Relaxed structures: I4/mmm BaO2(001) on P21/m TiS3(001)

6 cells of BaO2(001) on 5 of TiS3(001), with [120] along [120]; the film is strained by +0.4% and −1.9% in the plane and +0.7% along its normal. The learned potential PET-MAD placed the film on the substrate, for up to three pairs of terminations. DFT then relaxed up to 6 Å on each side of the interface, with the rest of the substrate held and the rest of the film rigid, and the same atoms of each slab alone.

The interface (36 Ba, 72 O, 90 S and 30 Ti atoms), relaxed in r2SCAN+rVV10:
228
Lattice="-6.8057 4.9879 0 -3.4028 -9.9758 0 0 0 57.6" pbc="T T F"
S -5.961 -8.056 6.567
S -9.353 -5.1 6.563
S -5.95 -5.1 6.563
S -2.547 -5.1 6.563
S -9.364 -3.068 6.567
S -5.961 -3.068 6.567
S -2.558 -3.068 6.567
S -5.95 -0.112 6.563
S -2.547 -0.112 6.563
S -5.961 1.92 6.567
Ti -4.253 -9.071 8.063
Ti -7.656 -4.083 8.063
Ti -4.253 -4.083 8.063
Ti -7.656 0.904 8.063
Ti -4.253 0.905 8.063
S -7.656 -6.577 8.963
S -4.253 -6.577 8.963
S -7.656 -1.589 8.963
S -4.253 -1.589 8.963
S -0.85 -1.589 8.963
S -9.357 -4.088 9.827
S -5.954 -4.088 9.827
S -2.551 -4.088 9.827
S -5.954 0.9 9.827
S -2.551 0.9 9.827
Ti -5.955 -6.582 10.723
Ti -2.552 -6.582 10.723
Ti -5.955 -1.594 10.723
Ti -2.552 -1.594 10.723
Ti -5.955 3.394 10.723
S -4.253 -7.607 12.211
S -7.656 -5.578 12.239
S -4.253 -5.578 12.239
S -7.656 -2.619 12.211
S -4.253 -2.619 12.211
S -7.656 -0.59 12.239
S -4.253 -0.59 12.239
S -0.851 -0.59 12.239
S -7.656 2.369 12.211
S -4.254 2.369 12.211
S -5.955 -6.916 15.3
S -2.552 -6.916 15.3
S -9.358 -3.958 15.273
S -5.955 -3.958 15.273
S -2.552 -3.958 15.273
S -5.955 -1.928 15.3
S -2.552 -1.928 15.3
S -5.955 1.03 15.273
S -2.552 1.03 15.273
S -5.955 3.06 15.3
Ti -4.254 -7.941 16.789
Ti -7.656 -2.954 16.789
Ti -4.253 -2.954 16.789
Ti -7.656 2.034 16.789
Ti -4.254 2.034 16.789
S -7.656 -5.444 17.686
S -4.253 -5.444 17.686
S -7.656 -0.456 17.686
S -4.253 -0.456 17.686
S -0.851 -0.456 17.686
S -5.955 -7.942 18.562
S -9.358 -2.954 18.562
S -5.955 -2.954 18.562
S -2.552 -2.954 18.562
S -5.955 2.034 18.562
Ti -9.358 -5.445 19.459
Ti -5.955 -5.445 19.459
Ti -2.552 -5.445 19.459
Ti -5.955 -0.457 19.459
Ti -2.552 -0.457 19.459
S -7.656 -6.47 20.948
S -4.253 -6.47 20.948
S -7.656 -1.482 20.948
S -4.253 -1.482 20.948
S -0.851 -1.482 20.948
S -7.656 -4.441 20.975
S -4.253 -4.441 20.975
S -7.656 0.547 20.975
S -4.254 0.547 20.975
S -0.851 0.547 20.975
S -5.955 -7.809 24.01
S -5.955 -5.779 24.037
S -2.552 -5.779 24.037
S -9.358 -2.821 24.01
S -5.955 -2.821 24.01
S -2.552 -2.821 24.01
S -5.955 -0.792 24.037
S -2.552 -0.791 24.037
S -5.955 2.167 24.01
S -5.955 4.196 24.037
Ti -7.656 -6.805 25.526
Ti -4.254 -6.805 25.526
Ti -7.656 -1.817 25.526
Ti -4.253 -1.817 25.526
Ti -0.851 -1.817 25.526
S -4.255 -9.306 26.427
S -7.655 -4.302 26.428
S -4.255 -4.312 26.421
S -7.656 0.676 26.414
S -4.252 0.683 26.419
S -5.956 -6.807 27.297
S -2.55 -6.808 27.297
S -5.956 -1.82 27.298
S -2.552 -1.817 27.297
S -5.956 3.171 27.298
Ti -9.358 -4.312 28.192
Ti -5.946 -4.306 28.197
Ti -2.546 -4.305 28.186
Ti -5.958 0.672 28.184
Ti -2.562 0.669 28.195
S -4.269 -8.268 29.652
S -7.643 -5.348 29.654
S -4.239 -5.33 29.698
S -7.66 -3.309 29.736
S -4.241 -3.292 29.704
S -4.268 -0.361 29.677
S -7.673 -0.339 29.687
S -0.849 -0.329 29.738
S -7.638 1.7 29.67
S -4.263 1.677 29.722
O -3.404 -7.785 32.453
O -8.504 -6.114 32.453
O -5.11 -4.452 32.459
O -1.696 -2.797 32.452
O -6.81 -1.124 32.453
O -3.393 0.531 32.46
Ba -5.954 -6.95 33.17
Ba -2.551 -5.293 33.188
Ba -7.658 -3.62 33.21
Ba -4.252 -1.962 33.17
Ba -0.846 -0.306 33.214
Ba -5.953 1.367 33.189
O -3.396 -7.775 33.94
O -8.511 -6.128 33.94
O -5.116 -4.459 33.942
O -1.719 -2.803 33.938
O -6.784 -1.126 33.939
O -3.39 0.537 33.942
O -5.953 -6.952 35.861
O -2.549 -5.291 35.861
O -7.657 -3.626 35.863
O -4.251 -1.964 35.861
O -0.847 -0.302 35.864
O -5.955 1.363 35.861
Ba -3.404 -7.782 36.599
Ba -8.502 -6.122 36.599
Ba -5.102 -4.458 36.596
Ba -1.702 -2.796 36.597
Ba -6.802 -1.132 36.597
Ba -3.402 0.53 36.597
O -5.953 -6.952 37.341
O -2.551 -5.289 37.341
O -7.655 -3.627 37.341
O -4.252 -1.964 37.341
O -0.849 -0.301 37.341
O -5.953 1.361 37.341
O -3.4 -7.783 39.279
O -8.505 -6.12 39.279
O -5.102 -4.457 39.279
O -1.699 -2.795 39.279
O -6.803 -1.132 39.279
O -3.4 0.53 39.279
Ba -5.952 -6.951 40.024
Ba -2.549 -5.289 40.024
Ba -7.654 -3.626 40.024
Ba -4.251 -1.963 40.024
Ba -0.848 -0.301 40.024
Ba -5.952 1.362 40.024
O -3.401 -7.783 40.77
O -8.505 -6.121 40.77
O -5.103 -4.458 40.77
O -1.7 -2.795 40.77
O -6.804 -1.133 40.77
O -3.401 0.53 40.77
O -5.953 -6.951 42.708
O -2.55 -5.289 42.708
O -7.654 -3.626 42.708
O -4.251 -1.963 42.708
O -0.848 -0.301 42.708
O -5.952 1.362 42.708
Ba -3.4 -7.783 43.454
Ba -8.504 -6.12 43.454
Ba -5.101 -4.457 43.454
Ba -1.699 -2.795 43.454
Ba -6.803 -1.132 43.454
Ba -3.4 0.531 43.454
O -5.953 -6.952 44.2
O -2.551 -5.289 44.2
O -7.655 -3.627 44.2
O -4.252 -1.964 44.2
O -0.849 -0.301 44.2
O -5.953 1.361 44.2
O -3.4 -7.783 46.137
O -8.505 -6.12 46.137
O -5.102 -4.457 46.137
O -1.699 -2.795 46.137
O -6.803 -1.132 46.137
O -3.4 0.53 46.137
Ba -5.956 -6.955 46.871
Ba -2.553 -5.293 46.871
Ba -7.657 -3.63 46.871
Ba -4.254 -1.968 46.871
Ba -0.851 -0.305 46.871
Ba -5.956 1.358 46.871
O -3.405 -7.782 47.616
O -8.509 -6.119 47.616
O -5.106 -4.457 47.616
O -1.703 -2.794 47.616
O -6.808 -1.131 47.616
O -3.405 0.531 47.616
O -5.959 -6.959 49.53
O -2.556 -5.297 49.53
O -7.66 -3.634 49.53
O -4.257 -1.971 49.53
O -0.855 -0.309 49.53
O -5.959 1.354 49.53
Ba -3.404 -7.795 50.266
Ba -8.508 -6.133 50.266
Ba -5.106 -4.47 50.266
Ba -1.703 -2.807 50.266
Ba -6.807 -1.145 50.266
Ba -3.404 0.518 50.266
O -5.959 -6.962 51.024
O -2.556 -5.299 51.024
O -7.66 -3.637 51.024
O -4.257 -1.974 51.024
O -0.854 -0.311 51.024
O -5.959 1.351 51.024

The strained slab of I4/mmm BaO2(001) alone (36 Ba and 72 O atoms), relaxed in r2SCAN+rVV10:
108
Lattice="-6.8057 4.9879 0 -3.4028 -9.9758 0 0 0 32" pbc="T T F"
O -3.4 -7.789 6.702
O -8.505 -6.126 6.702
O -5.102 -4.464 6.702
O -1.699 -2.801 6.702
O -6.803 -1.138 6.702
O -3.4 0.524 6.702
Ba -5.951 -6.958 7.472
Ba -2.549 -5.295 7.472
Ba -7.653 -3.633 7.472
Ba -4.25 -1.97 7.472
Ba -0.847 -0.307 7.472
Ba -5.951 1.355 7.472
O -3.401 -7.788 8.192
O -8.505 -6.125 8.192
O -5.102 -4.463 8.192
O -1.699 -2.8 8.192
O -6.803 -1.138 8.192
O -3.401 0.525 8.192
O -5.952 -6.952 10.123
O -2.549 -5.29 10.123
O -7.653 -3.627 10.123
O -4.25 -1.964 10.123
O -0.848 -0.302 10.123
O -5.952 1.361 10.123
Ba -3.398 -7.785 10.861
Ba -8.502 -6.122 10.861
Ba -5.099 -4.459 10.861
Ba -1.697 -2.797 10.861
Ba -6.801 -1.134 10.861
Ba -3.398 0.528 10.861
O -5.95 -6.952 11.602
O -2.547 -5.289 11.602
O -7.651 -3.627 11.602
O -4.248 -1.964 11.602
O -0.846 -0.301 11.602
O -5.95 1.361 11.602
O -3.397 -7.783 13.539
O -8.501 -6.12 13.539
O -5.098 -4.458 13.539
O -1.696 -2.795 13.539
O -6.8 -1.132 13.539
O -3.397 0.53 13.539
Ba -5.949 -6.951 14.285
Ba -2.546 -5.289 14.285
Ba -7.65 -3.626 14.285
Ba -4.247 -1.963 14.285
Ba -0.845 -0.301 14.285
Ba -5.949 1.362 14.285
O -3.398 -7.783 15.031
O -8.502 -6.121 15.031
O -5.099 -4.458 15.031
O -1.696 -2.795 15.031
O -6.801 -1.133 15.031
O -3.398 0.53 15.031
O -5.949 -6.952 16.969
O -2.546 -5.289 16.969
O -7.651 -3.626 16.969
O -4.248 -1.964 16.969
O -0.845 -0.301 16.969
O -5.949 1.362 16.969
Ba -3.397 -7.783 17.714
Ba -8.501 -6.12 17.714
Ba -5.098 -4.457 17.714
Ba -1.695 -2.795 17.714
Ba -6.799 -1.132 17.714
Ba -3.397 0.531 17.714
O -5.95 -6.952 18.46
O -2.547 -5.289 18.46
O -7.651 -3.627 18.46
O -4.248 -1.964 18.46
O -0.846 -0.301 18.46
O -5.95 1.361 18.46
O -3.397 -7.783 20.398
O -8.501 -6.12 20.398
O -5.098 -4.458 20.398
O -1.696 -2.795 20.398
O -6.8 -1.132 20.398
O -3.397 0.53 20.398
Ba -5.952 -6.956 21.132
Ba -2.549 -5.293 21.132
Ba -7.654 -3.63 21.132
Ba -4.251 -1.968 21.132
Ba -0.848 -0.305 21.132
Ba -5.952 1.358 21.132
O -3.401 -7.782 21.877
O -8.505 -6.119 21.877
O -5.103 -4.457 21.877
O -1.7 -2.794 21.877
O -6.804 -1.131 21.877
O -3.401 0.531 21.877
O -5.955 -6.959 23.791
O -2.553 -5.297 23.791
O -7.657 -3.634 23.791
O -4.254 -1.971 23.791
O -0.851 -0.309 23.791
O -5.955 1.354 23.791
Ba -3.401 -7.795 24.527
Ba -8.505 -6.133 24.527
Ba -5.102 -4.47 24.527
Ba -1.699 -2.807 24.527
Ba -6.804 -1.145 24.527
Ba -3.401 0.518 24.527
O -5.955 -6.962 25.285
O -2.552 -5.3 25.285
O -7.657 -3.637 25.285
O -4.254 -1.974 25.285
O -0.851 -0.312 25.285
O -5.955 1.351 25.285
